Relaxed surfaces of ScTiAs (P4/nmm)

Miller indices refer to the conventional cell with roughly a = 3.9 Å, c = 7.4 Å. A slab's termination, or an adsorbate's site, needn't be the most stable one. Unless it was free, the lattice is the bulk crystal's, which may come from another functional.

A (001) slab (8 As, 8 Sc and 8 Ti atoms), relaxed in r2SCAN:
24
Lattice="3.8402 0 0 0 7.643 0 0 0 27.372" pbc="T T F"
Sc 2.88 2.876 7.647
Sc 2.88 6.697 7.647
As 0.96 0.965 8.119
As 0.96 4.787 8.119
Ti 2.88 0.965 10.011
Ti 0.96 2.876 10.016
Ti 2.88 4.787 10.011
Ti 0.96 6.697 10.016
As 2.88 2.876 11.939
As 2.88 6.697 11.939
Sc 0.96 0.965 12.644
Sc 0.96 4.787 12.644
Sc 2.88 2.876 14.728
Sc 2.88 6.697 14.728
As 0.96 0.965 15.433
As 0.96 4.787 15.433
Ti 2.88 0.965 17.356
Ti 0.96 2.876 17.361
Ti 2.88 4.787 17.356
Ti 0.96 6.697 17.361
As 2.88 2.876 19.253
As 2.88 6.697 19.253
Sc 0.96 0.965 19.725
Sc 0.96 4.787 19.725

A (111) slab (20 As, 20 Sc and 20 Ti atoms), relaxed in r2SCAN:
60
Lattice="8.2344 0 0 3.541 10.2404 0 0 0 26.2724" pbc="T T F"
As 8.607 2.78 7.433
As 10.378 7.9 7.433
Sc 0.026 0.031 7.831
Sc 1.796 5.151 7.831
Ti 6.048 2.192 8.099
Ti 6.972 4.82 8.114
Ti 7.818 7.312 8.099
Ti 8.743 9.941 8.114
Sc 2.806 1.941 8.506
As 4.367 4.265 8.524
Sc 4.576 7.061 8.506
As 6.137 9.385 8.524
As 6.839 0.545 10.052
As 8.61 5.665 10.052
Sc 8.322 2.892 10.239
Sc 10.092 8.012 10.239
Ti 4.26 0.01 10.579
Ti 5.146 2.577 10.575
Ti 6.03 5.13 10.579
Ti 6.916 7.697 10.575
Sc 2.865 4.804 10.957
Sc 4.636 9.924 10.957
As 2.563 2.037 11.207
As 4.334 7.157 11.207
As 6.821 3.421 12.529
As 8.592 8.541 12.529
Sc 6.548 0.651 12.782
Sc 8.318 5.771 12.782
Ti 3.366 0.324 13.138
Ti 4.251 2.877 13.135
Ti 5.136 5.444 13.138
Ti 6.021 7.997 13.135
Sc 1.069 2.55 13.491
Sc 2.839 7.67 13.491
As 2.566 4.9 13.744
As 4.336 10.021 13.744
As 5.053 1.165 15.066
As 6.823 6.285 15.066
Sc 6.522 3.517 15.316
Sc 8.292 8.637 15.316
Ti 2.471 0.624 15.697
Ti 3.357 3.191 15.693
Ti 4.241 5.744 15.697
Ti 5.127 8.311 15.693
Sc 7.529 0.31 16.033
Sc 9.299 5.43 16.033
As 9.011 2.656 16.22
As 10.782 7.776 16.22
As 5.02 4.057 17.748
As 6.791 9.177 17.748
Sc 4.811 1.26 17.766
Sc 6.581 6.38 17.766
Ti 1.568 1.009 18.173
Ti 2.415 3.501 18.158
Ti 3.339 6.129 18.173
Ti 4.185 8.621 18.158
Sc 7.591 3.17 18.441
Sc 9.361 8.29 18.441
As 7.243 0.421 18.839
As 9.014 5.542 18.839

A (211) slab (16 As, 16 Sc and 16 Ti atoms), relaxed in r2SCAN:
48
Lattice="8.2344 0 0 3.541 7.7861 0 0 0 27.918" pbc="T T F"
Sc 5.407 6.537 7.685
Ti 10.412 5.874 7.83
As 7.863 5.453 8.05
As 2.156 1.387 8.089
Ti 7.84 0.608 8.633
Sc 4.568 0.249 8.898
Ti 8.767 3.24 9.188
Sc 3.595 3.514 9.161
As 6.134 2.4 9.65
As 3.928 6.183 9.877
Ti 9.575 5.553 10.242
Sc 6.417 5.108 10.435
Sc 1.856 0.601 10.788
Ti 6.91 0.161 11.067
As 2.138 3.283 11.455
As 7.855 7.257 11.485
Ti 7.81 2.577 11.766
Sc 4.627 2.16 12.095
Sc 3.621 5.42 12.502
Ti 8.686 4.991 12.708
As 0.363 0.339 13.143
As 6.114 4.294 13.08
Ti 9.549 7.407 13.585
Sc 6.374 6.985 13.815
Sc 1.86 2.484 14.103
Ti 6.919 2.063 14.333
As 4.33 1.344 14.775
As 10.355 5.176 14.838
Ti 7.783 4.479 15.21
Sc 4.613 4.05 15.416
Sc 3.607 7.309 15.823
Ti 8.659 6.893 16.152
As 8.614 2.213 16.433
As 6.097 6.187 16.463
Ti 6.018 1.523 16.851
Sc 2.837 1.083 17.13
Sc 10.052 4.362 17.482
Ti 6.894 3.917 17.676
As 4.306 3.288 18.041
As 10.334 7.07 18.268
Ti 7.702 6.23 18.73
Sc 4.639 5.956 18.757
Sc 8.36 1.435 19.02
Ti 5.088 1.076 19.285
As 2.538 0.298 19.829
As 8.607 4.017 19.868
Ti 6.059 3.597 20.088
Sc 2.828 2.933 20.233

A (100) slab (12 As, 12 Sc and 12 Ti atoms), relaxed in r2SCAN:
36
Lattice="7.643 0 0 -3.815 7.2974 0 0 0 24.5005" pbc="T T F"
Ti 0.928 0.056 7.391
Ti 4.749 0.056 7.391
As -0.971 1.958 7.478
As 2.851 1.958 7.478
Sc -0.962 4.712 7.515
Sc 2.86 4.712 7.515
Ti 2.846 0.009 9.313
Ti 6.668 0.009 9.313
As 0.95 5.392 9.338
As 4.772 5.392 9.338
Sc 0.945 2.572 9.382
Sc 4.766 2.572 9.382
As -0.958 1.905 11.292
As 2.863 1.905 11.292
Sc -0.951 4.721 11.297
Sc 2.871 4.721 11.297
Ti -2.858 7.289 11.287
Ti 0.963 7.289 11.287
Ti 2.864 0.008 13.213
Ti 6.686 0.008 13.213
Sc 0.957 2.576 13.203
Sc 4.779 2.576 13.203
As 0.964 5.393 13.208
As 4.786 5.393 13.208
Sc -0.938 4.726 15.118
Sc 2.883 4.726 15.118
As -0.944 1.905 15.163
As 2.878 1.905 15.163
Ti -2.84 7.288 15.188
Ti 0.982 7.288 15.188
Sc 0.968 2.586 16.985
Sc 4.79 2.586 16.985
As 0.977 5.339 17.023
As 4.799 5.339 17.023
Ti -0.921 7.241 17.11
Ti 2.9 7.241 17.11

A (113) slab (24 As, 24 Sc and 24 Ti atoms), relaxed in r2SCAN:
72
Lattice="10.8353 0 0 2.7531 10.9186 0 0 0 25.9878" pbc="T T F"
Sc 5.427 9.215 7.646
Sc 10.844 9.215 7.646
As 2.716 9.542 7.903
As 8.134 9.542 7.903
Ti 1.314 0.883 8.543
Ti 6.732 0.883 8.543
Ti 4.004 0.863 8.557
Ti 9.421 0.863 8.557
As 5.361 3.148 8.926
As 10.778 3.148 8.926
Sc 2.704 7.115 9.314
Sc 8.122 7.115 9.314
Sc 2.661 3.476 9.493
Sc 8.079 3.476 9.493
As 5.411 7.498 9.757
As 10.829 7.498 9.757
Ti 4.062 9.775 10.31
Ti 6.783 9.758 10.315
Ti 9.48 9.775 10.31
Ti 12.201 9.758 10.315
As 2.668 1.119 10.861
As 8.086 1.119 10.861
Sc 5.405 4.987 10.985
Sc 10.823 4.987 10.985
Sc 5.379 1.574 11.288
Sc 10.797 1.574 11.288
As 2.701 5.443 11.55
As 8.118 5.443 11.55
Ti 4.045 7.722 12.095
Ti 6.765 7.728 12.096
Ti 9.463 7.722 12.095
Ti 12.183 7.728 12.096
As 2.709 10.003 12.634
As 8.127 10.003 12.634
Sc 2.687 2.997 12.864
Sc 8.104 2.997 12.864
Sc 5.418 10.453 13.124
Sc 10.836 10.453 13.124
As 5.396 3.447 13.354
As 10.813 3.447 13.354
Ti 4.06 5.729 13.893
Ti 6.757 5.723 13.892
Ti 9.478 5.729 13.893
Ti 12.175 5.723 13.892
As 5.405 8.007 14.438
As 10.822 8.007 14.438
Sc 5.39 0.958 14.7
Sc 10.808 0.958 14.7
Sc 2.7 8.463 15.003
Sc 8.117 8.463 15.003
As 2.684 1.412 15.127
As 8.101 1.412 15.127
Ti 1.322 3.692 15.672
Ti 4.043 3.675 15.678
Ti 6.739 3.692 15.672
Ti 9.46 3.675 15.678
As 2.694 5.953 16.23
As 8.111 5.953 16.23
Sc 5.444 9.974 16.495
Sc 10.861 9.974 16.495
Sc 5.401 6.335 16.674
Sc 10.819 6.335 16.674
As 2.745 10.302 17.062
As 8.162 10.302 17.062
Ti 4.038 1.648 17.445
Ti 9.455 1.648 17.445
Ti 1.348 1.669 17.43
Ti 6.766 1.669 17.43
As 5.389 3.908 18.085
As 10.807 3.908 18.085
Sc 2.678 4.235 18.342
Sc 8.096 4.235 18.342

A (112) slab (20 As, 20 Sc and 20 Ti atoms), relaxed in r2SCAN:
60
Lattice="9.0859 0 0 -0.037 10.8353 0 0 0 24.506" pbc="T T F"
Sc 1.412 0.029 7.572
Sc 1.393 5.446 7.572
As 1.987 2.738 7.773
As 1.968 8.156 7.773
As 6.538 2.743 7.916
As 6.52 8.161 7.916
Ti 4.254 1.346 7.978
Ti 4.248 4.13 7.983
Ti 4.235 6.763 7.978
Ti 4.229 9.547 7.983
Sc 7.043 0.034 8.405
Sc 7.025 5.452 8.405
Sc 8.806 2.742 9.531
Sc 8.787 8.16 9.531
As 0.261 0.035 10.012
As 0.242 5.452 10.012
Ti 2.629 1.39 10.08
Ti 2.616 4.099 10.08
Ti 2.61 6.808 10.08
Ti 2.597 9.517 10.08
As 4.974 0.036 10.19
As 4.956 5.454 10.19
Sc 5.504 2.746 10.546
Sc 5.486 8.163 10.546
Sc 7.229 0.037 11.792
Sc 7.211 5.454 11.792
As 7.772 2.747 12.183
As 7.753 8.164 12.183
Ti 1.011 1.381 12.252
As 3.329 2.748 12.323
Ti 1.004 4.114 12.254
Ti 0.992 6.799 12.252
As 3.31 8.166 12.323
Ti 0.986 9.531 12.254
Sc 3.89 0.04 12.714
Sc 3.872 5.458 12.714
Sc 5.597 2.749 13.96
Sc 5.578 8.167 13.96
As 6.145 0.041 14.316
As 6.126 5.459 14.316
Ti 8.485 1.396 14.426
Ti 8.472 4.105 14.426
Ti 8.466 6.813 14.426
Ti 8.454 9.522 14.426
As 1.772 0.043 14.494
As 1.754 5.46 14.494
Sc 2.295 2.753 14.976
Sc 2.276 8.17 14.976
Sc 4.076 0.043 16.101
Sc 4.057 5.461 16.101
Ti 6.853 1.365 16.523
Ti 6.847 4.149 16.528
Ti 6.835 6.783 16.523
Ti 6.828 9.567 16.528
As 4.562 2.752 16.59
As 4.544 8.17 16.59
As 0.028 2.756 16.733
As 0.01 8.174 16.733
Sc 0.622 0.049 16.934
Sc 0.603 5.466 16.934

A (215) slab (20 As, 20 Sc and 20 Ti atoms), relaxed in r2SCAN:
60
Lattice="8.5535 0 0 0.0393 11.2603 0 0 0 27.2619" pbc="T T F"
As 0.346 2.489 7.481
Sc 6.431 1.564 7.697
Ti 7.408 4.382 8.465
As 3.845 1.288 8.56
Sc 1.264 0.274 8.69
Ti 4.849 3.753 8.995
Ti 2.042 3.181 9.368
As 3.034 5.616 9.741
As 7.295 11.151 9.696
Sc 4.719 10.125 9.791
Sc 5.572 6.639 9.851
Ti 8.111 2.448 10.088
Ti 5.546 1.764 10.633
As 2.132 9.878 10.747
Sc 0.476 5.411 10.84
Sc 8.094 8.73 10.8
As 6.452 4.325 10.999
Ti 2.952 1.176 11.111
Ti 0.397 0.481 11.717
Sc 3.006 7.438 11.857
As 5.564 8.536 11.926
As 1.278 3.042 12.038
Sc 3.849 4.128 11.972
Ti 6.437 11.046 12.281
Ti 3.848 10.43 12.776
As 0.438 7.242 12.981
Sc 7.255 2.787 13.133
Sc 6.426 6.152 13.064
As 4.678 1.7 13.162
Ti 1.276 9.777 13.324
Ti 7.3 9.13 13.937
Sc 1.282 4.86 14.128
As 3.859 5.947 14.1
Sc 2.112 1.496 14.197
As 8.099 0.405 14.281
Ti 4.729 8.478 14.486
Ti 2.14 7.862 14.981
As 7.259 4.605 15.224
Sc 4.688 3.519 15.29
As 3.012 10.372 15.336
Sc 5.532 0.209 15.404
Ti 8.14 7.166 15.544
Ti 5.586 6.471 16.151
As 2.085 3.322 16.263
Sc 8.061 2.236 16.421
As 6.445 9.029 16.515
Sc 0.483 10.177 16.462
Ti 2.992 5.883 16.629
Ti 0.426 5.199 17.174
Sc 2.966 1.008 17.411
As 5.503 2.031 17.521
Sc 3.858 8.782 17.471
As 1.281 7.757 17.566
Ti 6.495 4.466 17.893
Ti 3.688 3.895 18.267
Sc 7.274 7.373 18.572
As 4.692 6.359 18.702
Ti 1.13 3.265 18.796
Sc 2.106 6.084 19.564
As 8.191 5.158 19.781

A (213) slab (16 As, 16 Sc and 16 Ti atoms), relaxed in r2SCAN:
48
Lattice="8.5535 0 0 -1.6848 8.9283 0 0 0 26.217" pbc="T T F"
As 3.71 2.642 7.484
Sc 1.299 1.584 7.941
Ti 2.303 4.739 7.998
Ti -0.306 4.222 8.648
As 7.249 1.77 8.804
Sc 0.446 7.25 8.761
As 6.452 6.231 8.903
Sc 4.637 0.632 9.077
Ti 5.423 3.781 9.119
Ti 2.957 3.231 10.014
Sc 3.885 6.32 10.022
As 2.119 0.657 10.329
As 1.313 5.296 10.45
Sc 6.406 8.553 10.465
Ti 0.407 2.718 10.717
Ti 6.361 2.305 11.28
Sc 7.26 5.357 11.431
As 3.845 8.652 11.598
As 4.687 4.327 11.746
Sc 1.29 7.573 12.009
Ti 3.83 1.763 12.086
Ti 1.278 1.239 12.833
Sc 2.123 4.342 12.892
As -1.283 7.652 13.04
As -0.457 3.316 13.177
Sc 4.691 6.627 13.325
Ti 7.22 0.801 13.384
Ti 4.668 0.276 14.131
Sc 5.523 3.395 14.208
As 2.127 6.641 14.471
As 2.968 2.316 14.619
Sc -0.447 5.611 14.786
Ti 0.452 8.663 14.936
Ti 6.406 8.25 15.5
Sc 0.407 2.415 15.751
As 5.5 5.672 15.767
As 6.379 1.383 15.888
Sc 2.929 4.648 16.195
Ti 3.856 7.737 16.203
Sc 3.861 1.407 17.14
Ti 1.391 7.187 17.098
As 0.361 4.737 17.314
As 1.249 0.27 17.413
Sc 6.367 3.718 17.456
Ti 7.119 6.745 17.569
Ti 4.51 6.228 18.219
Sc 7.199 0.455 18.276
As 3.103 8.326 18.733

A (103) slab (12 As, 12 Sc and 12 Ti atoms, net moment 3.1 μB), relaxed in r2SCAN:
36
Lattice="3.8402 0 0 0 13.5845 0 0 0 27.3614" pbc="T T F"
As 0.96 1.076 7.507
Sc 2.88 2.922 8.001
Ti 0.96 12.06 8.098
Ti 2.88 0.124 9.105
Sc 0.96 9.138 9.248
As 0.96 4.36 9.444
As 2.88 11.06 9.641
Sc 2.88 6.393 9.937
Ti 0.96 1.733 10.151
Ti 2.88 3.359 11.099
Sc 0.96 12.289 11.245
As 0.96 7.587 11.573
As 2.88 0.705 11.732
Sc 2.88 9.559 11.99
Ti 0.96 4.961 12.104
Ti 2.88 6.564 13.161
Sc 0.96 1.974 13.301
As 0.96 10.791 13.624
As 2.88 3.943 13.738
Sc 2.88 12.76 14.06
Ti 0.96 8.17 14.2
Ti 2.88 9.773 15.257
Sc 0.96 5.175 15.371
As 0.96 0.444 15.629
As 2.88 7.147 15.788
Sc 2.88 2.445 16.117
Ti 0.96 11.374 16.262
Ti 2.88 13.001 17.21
Sc 0.96 8.341 17.424
As 0.96 3.674 17.72
As 2.88 10.374 17.918
Sc 2.88 5.596 18.114
Ti 0.96 1.025 18.256
Ti 2.88 2.674 19.263
Sc 0.96 11.812 19.36
As 2.88 0.073 19.854

A (215) slab (20 As, 20 Sc and 20 Ti atoms, net moment 1.2 μB), relaxed in r2SCAN:
60
Lattice="8.5535 0 0 0.0393 11.2603 0 0 0 26.15" pbc="T T F"
As 3.8 1.267 7.454
Sc 1.286 0.292 7.661
Ti 4.77 3.759 7.855
Ti 2.181 3.101 8.453
As 3.002 5.634 8.643
As 7.307 11.213 8.554
Sc 5.534 6.625 8.745
Sc 4.751 10.132 8.658
Ti 8.151 2.464 8.928
Ti 5.503 1.776 9.477
Sc 8.095 8.78 9.703
As 2.14 9.883 9.667
As 6.438 4.32 9.823
Sc 0.439 5.397 9.75
Ti 2.97 1.145 10.077
Ti 0.384 0.517 10.604
Sc 3 7.434 10.771
As 5.555 8.536 10.785
Sc 3.882 4.135 10.856
As 1.282 3.058 10.968
Ti 6.436 11.061 11.141
Ti 3.857 10.421 11.696
Sc 6.427 6.151 11.923
As 0.445 7.242 11.877
As 4.688 1.71 12.046
Sc 7.249 2.811 11.979
Ti 1.284 9.77 12.245
Ti 7.279 9.12 12.803
Sc 1.283 4.857 13.041
As 3.854 5.94 12.996
Sc 2.116 1.484 13.109
As 8.098 0.401 13.154
Ti 4.712 8.481 13.347
Ti 2.154 7.831 13.905
As 7.264 4.631 14.104
Sc 5.525 0.19 14.227
Sc 4.703 3.53 14.171
As 2.993 10.36 14.273
Ti 8.134 7.18 14.454
Ti 5.555 6.54 15.009
As 2.116 3.283 15.182
Sc 8.07 2.206 15.294
As 6.437 9.065 15.365
Sc 0.438 10.167 15.379
Ti 3.014 5.824 15.546
Ti 0.428 5.196 16.073
As 5.514 2.021 16.327
Sc 2.96 0.944 16.399
Sc 3.897 8.821 16.447
As 1.298 7.718 16.483
Ti 6.449 4.564 16.673
Ti 3.801 3.877 17.222
Sc 6.458 10.976 17.405
As 0.397 0.707 17.507
Sc 7.24 7.469 17.492
As 4.685 6.388 17.596
Ti 1.217 3.24 17.697
Ti 7.183 2.582 18.295
Sc 2.113 6.049 18.489
As 8.152 5.074 18.696

A (103) slab (12 As, 12 Sc and 12 Ti atoms), relaxed in r2SCAN:
36
Lattice="3.8402 0 0 0 13.5845 0 0 0 29.4142" pbc="T T F"
As 0.96 0.973 7.621
Sc 2.88 2.797 8.026
Ti 2.88 13.519 9.107
As 0.96 4.287 9.468
Sc 2.88 6.206 10.078
Ti 0.96 1.645 10.165
Ti 2.88 3.327 11.11
Sc 0.96 12.309 11.304
As 0.96 7.592 11.493
As 2.88 0.672 11.749
Sc 2.88 9.605 11.991
Ti 0.96 4.941 12.113
Ti 2.88 6.577 13.106
Sc 0.96 1.931 13.318
As 2.88 3.931 13.731
As 0.96 10.806 13.664
Ti 0.96 8.188 14.147
Sc 2.88 12.771 14.099
Sc 0.96 5.186 15.315
Ti 2.88 9.769 15.268
As 0.96 0.441 15.683
As 2.88 7.151 15.751
Sc 2.88 2.441 16.096
Ti 0.96 11.38 16.308
Ti 2.88 13.016 17.302
Sc 0.96 8.352 17.424
As 0.96 3.7 17.665
As 2.88 10.365 17.922
Sc 2.88 5.648 18.11
Ti 0.96 1.046 18.304
Ti 2.88 2.728 19.248
Sc 0.96 11.752 19.337
As 2.88 0.086 19.946
Ti 0.96 4.441 20.306
Sc 0.96 1.578 21.387
As 2.88 3.402 21.792

A (301) slab (20 As, 20 Sc and 20 Ti atoms, net moment 0.1 μB), relaxed in r2SCAN:
60
Lattice="3.8402 0 0 0 22.2198 0 0 0 27.7021" pbc="T T F"
Sc 2.88 18.647 7.624
Ti 0.96 16.096 7.906
As 0.96 3.109 8.159
As 2.88 14.27 8.297
Ti 2.88 1.356 8.405
Sc 2.88 11.554 8.771
Ti 0.96 8.972 9.048
Sc 0.96 21.066 8.982
As 2.88 7.149 9.449
As 0.96 18.303 9.539
Sc 2.88 4.334 9.661
Ti 2.88 16.456 9.836
Sc 0.96 13.966 10.273
Ti 0.96 1.724 10.356
As 0.96 11.2 10.679
As 2.88 22.102 10.697
Ti 2.88 9.327 10.983
Sc 2.88 19.34 11.253
Sc 0.96 6.817 11.406
As 0.96 4.03 11.805
Ti 0.96 16.806 11.758
As 2.88 14.93 12.067
Ti 2.88 2.153 12.218
Sc 2.88 12.166 12.493
Sc 0.96 21.784 12.694
Ti 0.96 9.664 12.903
As 2.88 7.771 13.197
As 0.96 19.023 13.267
Ti 2.88 17.142 13.644
Sc 2.88 5.004 13.652
Ti 0.96 2.467 14.058
Sc 0.96 14.605 14.051
As 2.88 0.587 14.435
As 0.96 11.837 14.506
Ti 2.88 9.944 14.799
Sc 2.88 20.045 15.008
Sc 0.96 7.442 15.209
Ti 0.96 17.455 15.483
As 0.96 4.679 15.636
Ti 2.88 2.803 15.945
As 2.88 15.579 15.897
Sc 2.88 12.792 16.296
Sc 0.96 0.269 16.45
Ti 0.96 10.282 16.72
As 2.88 8.408 17.023
As 0.96 19.727 17.004
Ti 2.88 17.885 17.346
Sc 2.88 5.643 17.43
Ti 0.96 3.153 17.867
Sc 0.96 15.275 18.04
As 2.88 1.306 18.163
As 0.96 12.46 18.254
Ti 2.88 10.636 18.654
Sc 2.88 20.762 18.72
Sc 0.96 8.055 18.931
Ti 0.96 18.252 19.297
As 0.96 5.339 19.406
As 2.88 16.499 19.543
Ti 2.88 3.513 19.796
Sc 0.96 0.961 20.078
